Relaxed structures: I4/m Nb21S8(110) on P-3m1 CaI2(0001)

4 cells of Nb21S8(110) on 9 of CaI2(0001), with [1-11] along [5-4-10]; the film is strained by +1.4% and −3.7% in the plane and +1.3% along its normal. The learned potential PET-MAD placed the film on the substrate, for up to three pairs of terminations. DFT then relaxed up to 6 Å on each side of the interface, with the rest of the substrate held and the rest of the film rigid, and the same atoms of each slab alone.

The interface (27 Ca, 54 I, 84 Nb and 32 S atoms), relaxed in r2SCAN+rVV10:
197
Lattice="-2.2363 11.6202 0 -13.4179 0 0 0 0 44.8" pbc="T T F"
I -11.184 1.289 6.854
I -6.711 1.289 6.854
I -2.238 1.289 6.854
I -13.42 5.162 6.854
I -8.947 5.162 6.854
I -4.475 5.162 6.854
I -11.184 9.035 6.854
I -6.711 9.035 6.854
I -2.238 9.035 6.854
Ca -11.185 3.868 8.62
Ca -6.713 3.868 8.62
Ca -2.24 3.868 8.62
Ca -13.421 7.742 8.62
Ca -8.949 7.742 8.62
Ca -4.476 7.742 8.62
Ca -11.185 11.615 8.62
Ca -6.713 11.615 8.62
Ca -2.24 11.615 8.62
I -13.419 2.583 10.397
I -8.946 2.583 10.397
I -4.473 2.583 10.397
I -11.182 6.456 10.397
I -6.71 6.456 10.397
I -2.237 6.456 10.397
I -13.419 10.33 10.397
I -8.946 10.33 10.397
I -4.473 10.33 10.397
I -11.182 1.291 13.862
I -6.709 1.291 13.862
I -2.236 1.291 13.862
I -13.418 5.165 13.862
I -8.945 5.165 13.862
I -4.473 5.165 13.862
I -11.182 9.038 13.862
I -6.709 9.038 13.862
I -2.236 9.038 13.862
Ca -8.945 0 15.641
Ca -4.473 0 15.641
Ca 0 0 15.641
Ca -11.182 3.873 15.641
Ca -6.709 3.873 15.641
Ca -2.236 3.873 15.641
Ca -13.418 7.747 15.641
Ca -8.945 7.747 15.641
Ca -4.473 7.747 15.641
I -13.418 2.582 17.42
I -8.945 2.582 17.42
I -4.473 2.582 17.42
I -11.182 6.456 17.42
I -6.709 6.456 17.42
I -2.236 6.456 17.42
I -13.418 10.329 17.42
I -8.945 10.329 17.42
I -4.473 10.329 17.42
I -2.223 1.214 20.69
I -4.542 5.241 20.727
I -11.142 1.282 20.825
I -6.765 1.267 20.792
I -13.322 5.298 20.842
I -6.787 9.005 20.83
I -2.149 9.015 20.842
I -8.966 5.296 20.888
I -11.174 9.06 20.927
Ca -2.248 3.881 22.291
Ca -6.731 3.863 22.498
Ca -4.469 7.826 22.538
Ca -6.712 11.608 22.496
Ca -2.238 11.611 22.536
Ca -11.141 3.859 22.551
Ca -8.942 0.024 22.687
Ca -13.373 7.821 22.744
Ca -8.972 7.843 22.762
I -4.408 2.606 24.131
I -13.505 2.637 24.162
I -6.628 6.44 24.317
I -2.294 6.376 24.259
I -8.929 2.637 24.404
I -4.486 10.405 24.375
I -11.164 6.413 24.51
I -13.437 10.444 24.498
I -8.918 10.473 24.49
Nb -10.666 1.145 26.774
Nb -7.411 1.211 26.762
Nb -3.934 1.249 26.813
Nb -0.656 1.319 26.812
Nb -5.963 5.987 27.192
Nb -2.778 6.008 27.196
Nb -12.551 6.069 27.2
Nb -9.585 6.114 27.175
Nb -12.456 3.199 27.831
Nb -9.118 3.22 27.801
Nb -5.793 3.158 27.81
Nb -2.412 3.177 27.874
S -14.44 7.508 28.086
S -7.761 7.515 28.085
S -4.391 7.544 28.295
Nb -12.846 9.355 28.347
Nb -9.408 9.371 28.329
S -11.094 7.64 28.374
Nb -6.103 9.323 28.375
Nb -2.731 9.323 28.368
Nb -8.968 0.111 28.618
Nb -12.339 0.101 28.657
Nb -5.586 0.105 28.655
Nb -2.251 0.07 28.675
Nb -14.309 5.101 29.133
Nb -7.601 5.101 29.126
Nb -10.951 5.113 29.179
Nb -4.257 5.078 29.179
Nb -4.047 2.044 29.877
Nb -0.689 2.05 29.882
Nb -10.751 2.051 29.858
Nb -7.409 2.057 29.853
Nb -12.748 7.141 30.243
Nb -6.038 7.131 30.23
Nb -2.659 7.141 30.218
Nb -9.364 7.16 30.229
S -12.882 11.122 30.413
S -9.519 11.126 30.41
S -6.162 11.117 30.442
S -2.812 11.112 30.441
Nb -14.509 9.305 30.924
Nb -11.153 9.312 30.911
Nb -7.798 9.31 30.922
Nb -4.444 9.293 30.933
Nb -12.545 3.958 31.07
Nb -9.182 3.957 31.062
Nb -5.841 3.951 31.073
Nb -2.472 3.957 31.073
Nb -12.364 0.784 31.898
Nb -9.008 0.78 31.882
Nb -5.654 0.784 31.897
Nb -2.299 0.778 31.908
Nb -14.331 6.009 32.414
Nb -10.977 6.009 32.414
Nb -7.622 6.009 32.414
Nb -4.268 6.009 32.414
Nb -10.828 2.781 33.089
Nb -7.474 2.781 33.089
Nb -4.119 2.781 33.089
Nb -0.765 2.781 33.089
S -14.522 10.319 33.145
S -11.168 10.319 33.145
S -7.813 10.319 33.145
S -4.459 10.319 33.145
Nb -12.822 8.438 33.271
Nb -9.468 8.438 33.271
Nb -6.113 8.438 33.271
Nb -2.759 8.438 33.271
S -12.566 4.494 33.622
S -9.211 4.494 33.622
S -5.857 4.494 33.622
S -2.502 4.494 33.622
S -14.523 7.125 34.632
S -11.168 7.125 34.632
S -7.814 7.125 34.632
S -4.459 7.125 34.632
Nb -12.883 11.601 34.576
Nb -9.528 11.601 34.576
Nb -6.174 11.601 34.576
Nb -2.819 11.601 34.576
Nb -12.437 2.389 35.416
Nb -9.082 2.389 35.416
Nb -5.728 2.389 35.416
Nb -2.373 2.389 35.416
Nb -14.286 4.874 35.526
Nb -10.931 4.874 35.526
Nb -7.577 4.874 35.526
Nb -4.222 4.874 35.526
Nb -14.517 9.456 35.615
Nb -11.163 9.456 35.615
Nb -7.808 9.456 35.615
Nb -4.454 9.456 35.615
Nb -12.853 7.211 36.549
Nb -9.499 7.211 36.549
Nb -6.144 7.211 36.549
Nb -2.79 7.211 36.549
S -12.312 0.238 36.569
S -8.957 0.238 36.569
S -5.603 0.238 36.569
S -2.249 0.238 36.569
S -10.723 3.018 37.252
S -7.368 3.018 37.252
S -4.014 3.018 37.252
S -0.659 3.018 37.252
Nb -12.853 10.267 37.499
Nb -9.499 10.267 37.499
Nb -6.144 10.267 37.499
Nb -2.79 10.267 37.499
Nb -12.425 4.825 37.656
Nb -9.071 4.825 37.656
Nb -5.716 4.825 37.656
Nb -2.362 4.825 37.656
S -14.531 8.42 38.056
S -11.177 8.42 38.056
S -7.823 8.42 38.056
S -4.468 8.42 38.056

The strained slab of I4/m Nb21S8(110) alone (84 Nb and 32 S atoms), relaxed in r2SCAN+rVV10:
116
Lattice="-2.2363 11.6202 0 -13.4179 0 0 0 0 25.6" pbc="T T F"
S -11.081 8.19 7.115
S -4.373 8.19 7.115
Nb -10.711 1.288 7.195
Nb -7.362 1.284 7.195
Nb -4.002 1.288 7.196
Nb -0.652 1.284 7.195
Nb -9.493 6.338 7.738
Nb -2.785 6.338 7.737
Nb -12.613 6.383 7.762
Nb -5.904 6.384 7.763
Nb -12.502 3.17 8.204
Nb -9.131 3.159 8.221
Nb -5.793 3.17 8.204
Nb -2.421 3.159 8.221
Nb -12.735 9.341 8.626
Nb -6.026 9.342 8.626
Nb -9.541 9.283 8.71
Nb -2.832 9.283 8.71
S -14.442 7.621 8.831
S -7.733 7.622 8.832
Nb -12.321 0.071 8.981
Nb -8.958 0.111 9.032
Nb -5.612 0.071 8.981
Nb -2.249 0.111 9.032
Nb -14.302 5.065 9.486
Nb -10.947 5.105 9.489
Nb -7.593 5.065 9.486
Nb -4.238 5.105 9.489
Nb -10.749 1.995 10.237
Nb -7.387 2.002 10.239
Nb -4.04 1.995 10.237
Nb -0.679 2.002 10.239
Nb -12.714 7.069 10.615
Nb -6.005 7.069 10.615
Nb -9.351 7.045 10.662
Nb -2.643 7.045 10.662
S -12.872 11.063 10.766
S -9.506 11.066 10.774
S -6.163 11.063 10.766
S -2.797 11.066 10.774
Nb -14.486 9.208 11.241
Nb -11.137 9.222 11.242
Nb -7.777 9.208 11.241
Nb -4.428 9.222 11.242
Nb -12.528 3.901 11.411
Nb -9.162 3.899 11.42
Nb -5.819 3.901 11.411
Nb -2.453 3.899 11.42
Nb -12.344 0.709 12.255
Nb -8.99 0.705 12.268
Nb -5.635 0.709 12.255
Nb -2.281 0.705 12.268
Nb -14.312 5.936 12.77
Nb -10.957 5.936 12.77
Nb -7.603 5.936 12.77
Nb -4.248 5.936 12.77
Nb -10.809 2.707 13.446
Nb -7.454 2.707 13.446
Nb -4.1 2.707 13.446
Nb -0.745 2.707 13.446
S -14.503 10.246 13.501
S -11.148 10.246 13.501
S -7.794 10.246 13.501
S -4.439 10.246 13.501
Nb -12.803 8.365 13.627
Nb -9.448 8.365 13.627
Nb -6.093 8.365 13.627
Nb -2.739 8.365 13.627
S -12.546 4.421 13.979
S -9.192 4.421 13.979
S -5.837 4.421 13.979
S -2.483 4.421 13.979
Nb -12.863 11.528 14.933
Nb -9.509 11.528 14.933
Nb -6.154 11.528 14.933
Nb -2.8 11.528 14.933
S -14.503 7.052 14.989
S -11.149 7.052 14.989
S -7.794 7.052 14.989
S -4.44 7.052 14.989
Nb -12.417 2.316 15.773
Nb -9.063 2.316 15.773
Nb -5.708 2.316 15.773
Nb -2.354 2.316 15.773
Nb -14.266 4.801 15.882
Nb -10.912 4.801 15.882
Nb -7.557 4.801 15.882
Nb -4.203 4.801 15.882
Nb -14.497 9.383 15.972
Nb -11.143 9.383 15.972
Nb -7.789 9.383 15.972
Nb -4.434 9.383 15.972
S -12.292 0.165 16.926
S -8.938 0.165 16.926
S -5.583 0.165 16.926
S -2.229 0.165 16.926
Nb -12.834 7.138 16.906
Nb -9.479 7.138 16.906
Nb -6.125 7.138 16.906
Nb -2.77 7.138 16.906
S -10.703 2.944 17.609
S -7.349 2.944 17.609
S -3.994 2.944 17.609
S -0.64 2.944 17.609
Nb -12.833 10.194 17.856
Nb -9.479 10.194 17.856
Nb -6.124 10.194 17.856
Nb -2.77 10.194 17.856
Nb -12.406 4.752 18.013
Nb -9.051 4.752 18.013
Nb -5.697 4.752 18.013
Nb -2.342 4.752 18.013
S -14.512 8.346 18.413
S -11.158 8.346 18.413
S -7.803 8.346 18.413
S -4.448 8.346 18.413

The interface (27 Ca, 54 I, 84 Nb and 32 S atoms), relaxed in r2SCAN+rVV10:
197
Lattice="-2.2363 11.6202 0 -13.4179 0 0 0 0 44.8" pbc="T T F"
I -11.184 1.289 6.778
I -6.711 1.289 6.778
I -2.238 1.289 6.778
I -13.42 5.162 6.778
I -8.947 5.162 6.778
I -4.475 5.162 6.778
I -11.184 9.035 6.778
I -6.711 9.035 6.778
I -2.238 9.035 6.778
Ca -11.185 3.868 8.544
Ca -6.713 3.868 8.544
Ca -2.24 3.868 8.544
Ca -13.421 7.742 8.544
Ca -8.949 7.742 8.544
Ca -4.476 7.742 8.544
Ca -11.185 11.615 8.544
Ca -6.713 11.615 8.544
Ca -2.24 11.615 8.544
I -13.419 2.583 10.321
I -8.946 2.583 10.321
I -4.473 2.583 10.321
I -11.182 6.456 10.321
I -6.71 6.456 10.321
I -2.237 6.456 10.321
I -13.419 10.33 10.321
I -8.946 10.33 10.321
I -4.473 10.33 10.321
I -11.182 1.291 13.785
I -6.709 1.291 13.785
I -2.236 1.291 13.785
I -13.418 5.165 13.785
I -8.945 5.165 13.785
I -4.473 5.165 13.785
I -11.182 9.038 13.785
I -6.709 9.038 13.785
I -2.236 9.038 13.785
Ca -8.945 0 15.564
Ca -4.473 0 15.564
Ca 0 0 15.564
Ca -11.182 3.873 15.564
Ca -6.709 3.873 15.564
Ca -2.236 3.873 15.564
Ca -13.418 7.747 15.564
Ca -8.945 7.747 15.564
Ca -4.473 7.747 15.564
I -13.418 2.582 17.344
I -8.945 2.582 17.344
I -4.473 2.582 17.344
I -11.182 6.456 17.344
I -6.709 6.456 17.344
I -2.236 6.456 17.344
I -13.418 10.329 17.344
I -8.945 10.329 17.344
I -4.473 10.329 17.344
I -11.19 1.244 20.545
I -6.661 1.322 20.569
I -2.223 1.259 20.623
I -13.436 5.339 20.702
I -8.919 5.469 20.874
I -4.478 5.476 21.02
I -11.041 8.919 21.017
I -2.431 8.887 21.28
I -6.611 8.859 21.451
Ca -11.169 3.857 22.231
Ca -8.907 0.103 22.31
Ca -6.719 3.888 22.343
Ca -2.233 3.855 22.336
Ca -13.381 0.068 22.444
Ca -4.481 0.131 22.443
Ca -13.375 7.781 22.75
Ca -8.979 7.802 23.192
Ca -4.454 7.889 23.745
I -13.328 2.625 24.067
I -8.973 2.622 24.104
I -4.528 2.699 24.168
I -13.248 10.605 24.242
I -11.324 6.082 24.394
I -8.987 10.749 24.353
I -1.961 6.094 24.457
I -4.508 11.021 24.479
I -6.885 5.974 24.701
S -3.99 8.219 26.486
S -10.678 8.429 26.76
S -14.05 8.491 26.896
S -7.315 8.561 26.889
Nb -11.977 4.835 27.139
Nb -8.591 4.769 27.106
Nb -5.281 4.775 27.132
Nb -1.929 4.818 27.147
Nb -5.45 10.192 27.368
Nb -2.491 10.179 27.398
Nb -12.305 10.261 27.395
Nb -9.11 10.294 27.395
S -6.899 2.97 27.533
S -10.282 3.038 27.558
S -3.557 3.037 27.593
S -13.635 3.061 27.595
S -5.069 0.233 28.247
S -11.876 0.234 28.257
S -8.491 0.325 28.311
S -1.755 0.29 28.348
Nb -12.27 7.303 28.405
Nb -9.048 7.295 28.35
Nb -5.494 7.386 28.398
Nb -2.406 7.366 28.381
Nb -7.094 4.925 29.245
Nb -10.478 4.918 29.301
Nb -3.766 4.944 29.306
Nb -13.82 4.953 29.319
Nb -14.046 9.491 29.331
Nb -10.685 9.487 29.33
Nb -7.324 9.493 29.327
Nb -3.966 9.529 29.448
Nb -11.969 2.391 29.47
Nb -8.609 2.424 29.456
Nb -5.253 2.379 29.477
Nb -1.902 2.42 29.489
S -14.028 7.174 30.243
S -7.298 7.159 30.215
Nb -10.164 0.016 30.294
Nb -6.807 0.017 30.288
Nb -3.461 0.035 30.333
Nb -0.083 0.038 30.349
S -10.65 7.141 30.277
S -3.954 7.158 30.301
S -12.112 4.594 31.238
S -8.753 4.589 31.224
S -5.408 4.596 31.235
S -2.053 4.599 31.235
Nb -12.326 8.48 31.614
Nb -8.976 8.477 31.605
Nb -5.628 8.486 31.637
Nb -2.266 8.488 31.639
Nb -13.727 2.872 31.761
Nb -10.372 2.864 31.757
Nb -7.017 2.863 31.751
Nb -3.666 2.871 31.761
S -14.024 10.357 31.768
S -10.675 10.36 31.769
S -7.334 10.357 31.764
S -3.977 10.37 31.816
Nb -13.851 6.079 32.485
Nb -10.497 6.079 32.485
Nb -7.142 6.079 32.485
Nb -3.788 6.079 32.485
Nb -11.914 0.873 32.974
Nb -8.559 0.873 32.974
Nb -5.205 0.873 32.974
Nb -1.85 0.873 32.974
Nb -12.076 4.063 33.771
Nb -8.722 4.063 33.771
Nb -5.367 4.063 33.771
Nb -2.013 4.063 33.771
Nb -14.032 9.38 34.084
Nb -10.677 9.38 34.084
Nb -7.323 9.38 34.084
Nb -3.968 9.38 34.084
S -12.416 11.275 34.462
S -9.062 11.275 34.462
S -5.707 11.275 34.462
S -2.353 11.275 34.462
Nb -12.29 7.219 34.6
Nb -8.936 7.219 34.6
Nb -5.581 7.219 34.6
Nb -2.227 7.219 34.6
Nb -13.643 2.208 34.998
Nb -10.288 2.208 34.998
Nb -6.934 2.208 34.998
Nb -3.579 2.208 34.998
Nb -13.858 5.253 35.718
Nb -10.503 5.253 35.718
Nb -7.149 5.253 35.718
Nb -3.794 5.253 35.718
Nb -11.868 0.294 36.223
Nb -8.514 0.294 36.223
Nb -5.16 0.294 36.223
Nb -1.805 0.294 36.223
S -14.014 7.815 36.476
S -10.659 7.815 36.476
S -7.305 7.815 36.476
S -3.95 7.815 36.476
Nb -12.358 9.637 36.471
Nb -9.004 9.637 36.471
Nb -5.649 9.637 36.471
Nb -2.295 9.637 36.471
Nb -11.987 3.365 37.078
Nb -8.633 3.365 37.078
Nb -5.278 3.365 37.078
Nb -1.924 3.365 37.078
Nb -12.337 6.22 37.581
Nb -8.983 6.22 37.581
Nb -5.628 6.22 37.581
Nb -2.274 6.22 37.581
Nb -13.522 1.431 38.065
Nb -10.168 1.431 38.065
Nb -6.813 1.431 38.065
Nb -3.459 1.431 38.065

The strained slab of I4/m Nb21S8(110) alone (84 Nb and 32 S atoms), relaxed in r2SCAN+rVV10:
116
Lattice="-2.2363 11.6202 0 -13.4179 0 0 0 0 25.6" pbc="T T F"
S -14.052 8.489 7.146
S -10.698 8.49 7.146
S -7.343 8.489 7.146
S -3.989 8.49 7.146
Nb -11.897 4.878 7.526
Nb -8.543 4.878 7.526
Nb -5.188 4.878 7.526
Nb -1.834 4.878 7.526
Nb -12.379 10.277 7.758
Nb -9.024 10.277 7.758
Nb -5.67 10.277 7.758
Nb -2.315 10.277 7.758
S -13.552 3.07 7.885
S -10.198 3.07 7.885
S -6.843 3.07 7.885
S -3.489 3.07 7.885
S -11.826 0.306 8.651
S -8.471 0.306 8.651
S -5.117 0.306 8.651
S -1.762 0.306 8.651
Nb -12.37 7.318 8.726
Nb -9.015 7.318 8.726
Nb -5.661 7.317 8.726
Nb -2.306 7.318 8.726
Nb -13.825 4.932 9.679
Nb -10.471 4.932 9.679
Nb -7.116 4.932 9.679
Nb -3.762 4.932 9.678
Nb -14.046 9.5 9.671
Nb -10.692 9.5 9.671
Nb -7.338 9.5 9.671
Nb -3.983 9.5 9.671
Nb -11.947 2.422 9.818
Nb -8.592 2.421 9.818
Nb -5.238 2.422 9.818
Nb -1.883 2.421 9.818
S -14.043 7.168 10.614
S -10.688 7.168 10.614
S -7.334 7.168 10.614
S -3.979 7.168 10.614
Nb -10.159 0.042 10.66
Nb -6.804 0.042 10.66
Nb -3.45 0.042 10.66
Nb -0.095 0.042 10.66
S -12.106 4.603 11.601
S -8.751 4.603 11.601
S -5.397 4.603 11.601
S -2.042 4.603 11.601
Nb -12.339 8.49 11.976
Nb -8.984 8.49 11.976
Nb -5.63 8.49 11.976
Nb -2.276 8.49 11.976
Nb -13.714 2.87 12.107
Nb -10.36 2.87 12.107
Nb -7.005 2.87 12.107
Nb -3.651 2.87 12.107
S -14.038 10.37 12.116
S -10.684 10.37 12.116
S -7.329 10.37 12.116
S -3.975 10.37 12.116
Nb -13.842 6.087 12.835
Nb -10.487 6.087 12.835
Nb -7.133 6.087 12.835
Nb -3.779 6.087 12.835
Nb -11.905 0.881 13.325
Nb -8.55 0.881 13.325
Nb -5.196 0.881 13.325
Nb -1.841 0.881 13.325
Nb -12.067 4.072 14.121
Nb -8.713 4.072 14.121
Nb -5.358 4.072 14.121
Nb -2.004 4.072 14.121
Nb -14.023 9.388 14.434
Nb -10.668 9.388 14.434
Nb -7.314 9.388 14.434
Nb -3.959 9.388 14.434
S -12.407 11.284 14.812
S -9.053 11.284 14.812
S -5.698 11.284 14.812
S -2.344 11.284 14.812
Nb -12.281 7.227 14.95
Nb -8.927 7.227 14.95
Nb -5.572 7.227 14.95
Nb -2.218 7.227 14.95
Nb -13.633 2.216 15.348
Nb -10.279 2.216 15.348
Nb -6.924 2.216 15.348
Nb -3.57 2.216 15.348
Nb -13.849 5.261 16.068
Nb -10.494 5.261 16.068
Nb -7.14 5.261 16.068
Nb -3.785 5.261 16.068
Nb -11.859 0.302 16.573
Nb -8.505 0.302 16.573
Nb -5.15 0.302 16.573
Nb -1.796 0.302 16.573
S -14.005 7.823 16.826
S -10.65 7.823 16.826
S -7.296 7.823 16.826
S -3.941 7.823 16.826
Nb -12.349 9.645 16.821
Nb -8.994 9.645 16.821
Nb -5.64 9.645 16.821
Nb -2.285 9.645 16.821
Nb -11.978 3.373 17.428
Nb -8.623 3.373 17.428
Nb -5.269 3.373 17.428
Nb -1.915 3.373 17.428
Nb -12.328 6.229 17.931
Nb -8.973 6.229 17.931
Nb -5.619 6.229 17.931
Nb -2.264 6.229 17.931
Nb -13.513 1.44 18.415
Nb -10.159 1.44 18.415
Nb -6.804 1.44 18.415
Nb -3.45 1.44 18.415
